Relaxed structures from a DFT study of Ir(EtCp)(chd) adsorbed on Ir(211) precovered with 7.7 O per nm²

They can include metastable forms and reference structures, such as a clean host or a free molecule. Learned potentials proposed many of the starting structures, and made any amorphous part.

A slab (C13H17Ir121O14), relaxed in rev-vdW-DF2 with the first 60 atoms held:
165
Lattice="13.643 0 0 -2.7286 13.3674 0 0 0 30" pbc="T T F"
Ir 6.822 0 6
Ir -0.273 1.337 6
Ir 6.276 2.674 6
Ir -0.819 4.01 6
Ir 5.73 5.347 6
Ir -1.364 6.684 6
Ir 5.184 8.02 6
Ir -1.91 9.357 6
Ir 4.639 10.694 6
Ir -2.456 12.031 6
Ir 2.183 0.446 6.788
Ir 8.732 1.782 6.788
Ir 1.637 3.119 6.788
Ir 8.186 4.456 6.788
Ir 1.091 5.792 6.788
Ir 7.64 7.129 6.788
Ir 0.546 8.466 6.788
Ir 7.094 9.803 6.788
Ir 0 11.139 6.788
Ir 6.549 12.476 6.788
Ir 11.187 0.891 7.575
Ir 4.093 2.228 7.575
Ir 10.642 3.565 7.575
Ir 3.547 4.901 7.575
Ir 10.096 6.238 7.575
Ir 3.002 7.575 7.575
Ir 9.55 8.912 7.575
Ir 2.456 10.248 7.575
Ir 9.004 11.585 7.575
Ir 1.91 12.922 7.575
Ir 0 0 8.363
Ir 6.549 1.337 8.363
Ir -0.546 2.674 8.363
Ir 6.003 4.01 8.363
Ir -1.091 5.347 8.363
Ir 5.457 6.684 8.363
Ir -1.637 8.02 8.363
Ir 4.912 9.357 8.363
Ir -2.183 10.694 8.363
Ir 4.366 12.031 8.363
Ir 9.004 0.446 9.151
Ir 1.91 1.782 9.151
Ir 8.459 3.119 9.151
Ir 1.364 4.456 9.151
Ir 7.913 5.792 9.151
Ir 0.819 7.129 9.151
Ir 7.367 8.466 9.151
Ir 0.273 9.803 9.151
Ir 6.822 11.139 9.151
Ir -0.273 12.476 9.151
Ir 4.366 0.891 9.938
Ir 10.914 2.228 9.938
Ir 3.82 3.565 9.938
Ir 10.369 4.901 9.938
Ir 3.274 6.238 9.938
Ir 9.823 7.575 9.938
Ir 2.729 8.912 9.938
Ir 9.277 10.248 9.938
Ir 2.183 11.585 9.938
Ir 8.732 12.922 9.938
Ir 13.347 1.323 10.711
Ir 6.254 2.67 10.696
Ir 12.794 4.012 10.712
Ir 5.701 5.35 10.714
Ir 12.255 6.672 10.716
Ir 5.162 8.009 10.707
Ir 11.716 9.355 10.698
Ir 4.612 10.696 10.708
Ir 11.161 12.032 10.716
Ir 4.07 13.356 10.713
Ir 2.174 0.439 11.445
Ir 1.077 5.791 11.438
Ir 7.628 7.126 11.448
Ir 6.533 12.472 11.441
Ir 8.709 1.771 11.49
Ir 1.61 3.117 11.498
Ir 8.151 4.455 11.481
Ir 0.519 8.464 11.516
Ir 7.067 9.799 11.497
Ir -0.032 11.129 11.511
Ir 11.18 0.889 12.3
Ir 4.085 2.231 12.292
Ir 10.654 3.569 12.302
Ir 3.55 4.903 12.306
Ir 10.09 6.227 12.297
Ir 2.993 7.578 12.295
Ir 9.544 8.914 12.293
Ir 2.454 10.252 12.308
Ir 9.007 11.587 12.303
Ir 1.911 12.91 12.293
Ir 6.537 1.362 13.082
Ir 13.084 2.67 13.07
Ir 6.004 3.981 13.085
Ir 11.982 8.032 13.061
Ir 4.898 9.356 13.064
Ir 11.456 10.67 13.073
Ir 12.527 5.34 13.175
Ir 5.43 6.671 13.166
Ir 4.342 12.03 13.155
Ir 10.884 13.359 13.17
Ir 8.981 0.462 13.809
Ir 1.9 1.815 13.814
Ir 8.449 3.116 13.771
Ir 1.359 4.424 13.818
Ir 7.898 5.754 13.81
Ir 0.813 7.118 13.8
Ir 7.355 8.504 13.818
Ir 6.822 11.101 13.823
Ir -0.27 12.477 13.797
Ir 0.253 9.79 13.885
Ir 9.884 7.555 14.648
Ir 2.772 8.868 14.643
Ir 4.439 0.904 14.665
Ir 10.906 2.19 14.661
Ir 3.829 3.55 14.667
Ir 10.3 4.92 14.669
Ir 3.271 6.254 14.674
Ir 9.273 10.258 14.656
Ir 2.139 11.624 14.653
Ir 8.727 12.935 14.676
O 1.128 0.251 14.88
O 0.032 5.571 14.898
O 6.604 6.929 14.872
O 5.496 12.249 14.873
H -1.339 8.855 15.68
O 10.964 3.632 15.945
O 2.898 10.348 15.891
O 11.43 0.946 16.04
O 4.45 2.303 16.004
O 3.853 4.953 15.987
O 9.928 8.994 15.963
C -0.52 9.527 15.996
O 9.335 11.642 16.003
O 2.167 12.98 16.039
O 10.319 6.288 16.05
O 3.247 7.627 16.051
H -1.693 11.471 16.272
C -0.91 10.809 16.638
H 0.862 7.941 16.882
C 0.431 8.937 16.958
H 1.504 0.283 17.274
C -0.037 11.099 17.719
C 0.765 9.903 17.934
H 1.003 12.879 18.106
H 10.005 7.717 18.151
Ir -1.333 9.349 18.262
C -1.105 13.325 18.317
H 9.568 10.17 18.391
C 0.086 12.383 18.475
H -2.046 12.842 18.622
H 1.528 9.795 18.701
H 1.764 0.858 18.931
C 10.527 8.312 18.902
C 10.296 9.709 19.063
H 12.022 6.757 19.407
H 0.271 12.153 19.538
C 11.692 7.785 19.558
C -1.208 8.776 20.3
H 10.595 11.457 20.267
C 10.489 10.373 20.413
H -0.217 8.475 20.654
H 9.57 10.231 21.009
C -1.926 9.8 21.154
H -1.223 10.603 21.421
H 11.423 9.32 22.105

A slab (C13H17Ir121O14), relaxed in rev-vdW-DF2 with the first 60 atoms held:
165
Lattice="13.643 0 0 -2.7286 13.3674 0 0 0 30" pbc="T T F"
Ir 6.822 0 6
Ir -0.273 1.337 6
Ir 6.276 2.674 6
Ir -0.819 4.01 6
Ir 5.73 5.347 6
Ir -1.364 6.684 6
Ir 5.184 8.02 6
Ir -1.91 9.357 6
Ir 4.639 10.694 6
Ir -2.456 12.031 6
Ir 2.183 0.446 6.788
Ir 8.732 1.782 6.788
Ir 1.637 3.119 6.788
Ir 8.186 4.456 6.788
Ir 1.091 5.792 6.788
Ir 7.64 7.129 6.788
Ir 0.546 8.466 6.788
Ir 7.094 9.803 6.788
Ir 0 11.139 6.788
Ir 6.549 12.476 6.788
Ir 11.187 0.891 7.575
Ir 4.093 2.228 7.575
Ir 10.642 3.565 7.575
Ir 3.547 4.901 7.575
Ir 10.096 6.238 7.575
Ir 3.002 7.575 7.575
Ir 9.55 8.912 7.575
Ir 2.456 10.248 7.575
Ir 9.004 11.585 7.575
Ir 1.91 12.922 7.575
Ir 0 0 8.363
Ir 6.549 1.337 8.363
Ir -0.546 2.674 8.363
Ir 6.003 4.01 8.363
Ir -1.091 5.347 8.363
Ir 5.457 6.684 8.363
Ir -1.637 8.02 8.363
Ir 4.912 9.357 8.363
Ir -2.183 10.694 8.363
Ir 4.366 12.031 8.363
Ir 9.004 0.446 9.151
Ir 1.91 1.782 9.151
Ir 8.459 3.119 9.151
Ir 1.364 4.456 9.151
Ir 7.913 5.792 9.151
Ir 0.819 7.129 9.151
Ir 7.367 8.466 9.151
Ir 0.273 9.803 9.151
Ir 6.822 11.139 9.151
Ir -0.273 12.476 9.151
Ir 4.366 0.891 9.938
Ir 10.914 2.228 9.938
Ir 3.82 3.565 9.938
Ir 10.369 4.901 9.938
Ir 3.274 6.238 9.938
Ir 9.823 7.575 9.938
Ir 2.729 8.912 9.938
Ir 9.277 10.248 9.938
Ir 2.183 11.585 9.938
Ir 8.732 12.922 9.938
Ir 13.346 1.324 10.711
Ir 6.254 2.671 10.697
Ir 12.794 4.012 10.712
Ir 5.701 5.351 10.715
Ir 12.254 6.671 10.717
Ir 5.159 8.007 10.71
Ir 11.713 9.354 10.697
Ir 4.608 10.695 10.711
Ir 11.158 12.035 10.715
Ir 4.068 13.355 10.717
Ir 2.172 0.444 11.449
Ir 1.076 5.788 11.44
Ir 7.629 7.127 11.445
Ir 6.533 12.472 11.439
Ir 8.709 1.772 11.489
Ir 1.609 3.116 11.5
Ir 8.153 4.458 11.483
Ir 0.523 8.455 11.49
Ir 7.068 9.8 11.498
Ir -0.034 11.141 11.481
Ir 11.181 0.89 12.301
Ir 4.087 2.231 12.294
Ir 10.655 3.568 12.302
Ir 3.55 4.903 12.307
Ir 10.095 6.229 12.299
Ir 2.993 7.574 12.3
Ir 9.547 8.916 12.291
Ir 2.469 10.254 12.302
Ir 9.009 11.587 12.305
Ir 1.907 12.914 12.299
Ir 6.538 1.363 13.085
Ir 13.082 2.67 13.073
Ir 6.007 3.984 13.087
Ir 11.992 8.045 13.084
Ir 4.898 9.354 13.074
Ir -2.176 10.666 13.087
Ir 12.523 5.342 13.171
Ir 5.43 6.675 13.173
Ir 4.338 12.028 13.162
Ir 10.886 13.356 13.175
Ir 8.98 0.465 13.806
Ir 1.901 1.819 13.821
Ir 8.45 3.117 13.771
Ir 1.365 4.417 13.822
Ir 7.898 5.764 13.805
Ir 0.79 7.141 13.805
Ir 7.361 8.5 13.809
Ir 0.264 9.803 13.771
Ir 6.819 11.106 13.815
Ir -0.283 12.442 13.812
Ir 4.454 0.901 14.668
Ir 10.902 2.19 14.661
Ir 3.84 3.551 14.668
Ir 10.293 4.925 14.668
Ir 3.258 6.249 14.666
Ir 9.901 7.571 14.654
Ir 2.706 8.871 14.656
Ir 9.285 10.253 14.662
Ir 2.118 11.608 14.667
Ir 8.719 12.928 14.676
O 1.151 0.245 14.876
O 0.039 5.565 14.883
O 6.599 6.931 14.885
O 5.488 12.263 14.877
O 10.936 3.628 15.95
O 2.788 10.314 15.945
O 11.397 0.938 16.044
O 4.485 2.314 15.998
O 3.869 4.963 15.986
O 9.933 8.996 15.978
O 9.254 11.626 16.022
O 2.181 12.973 16.037
O 10.265 6.282 16.059
O 3.168 7.611 16.05
H 5.784 8.576 16.379
H 6.934 10.796 16.722
C 5.534 9.229 17.216
H 7.892 5.404 17.343
H 4.8 12.143 17.324
H 6.247 6.078 17.418
C 6.144 10.502 17.417
H 8.867 7.564 17.625
H 6.534 4.387 17.868
C 6.954 5.401 17.918
C 5.4 11.626 18.098
H 4.33 7.726 18.28
C 4.723 8.743 18.297
H 6.124 12.365 18.473
C 8.571 7.912 18.61
H 9.525 9.937 18.694
Ir 6.722 9.115 19.005
H 3.43 11.309 18.999
C 8.92 9.175 19.179
C 4.49 11.104 19.234
C 7.192 5.813 19.372
C 4.638 9.605 19.432
C 7.746 7.193 19.548
H 7.91 5.11 19.837
H 6.262 5.724 19.957
H 4.712 11.621 20.179
H 4.18 9.192 20.334
C 8.354 9.237 20.503
C 7.607 8.032 20.715
H 8.452 10.063 21.202
H 7.051 7.775 21.613
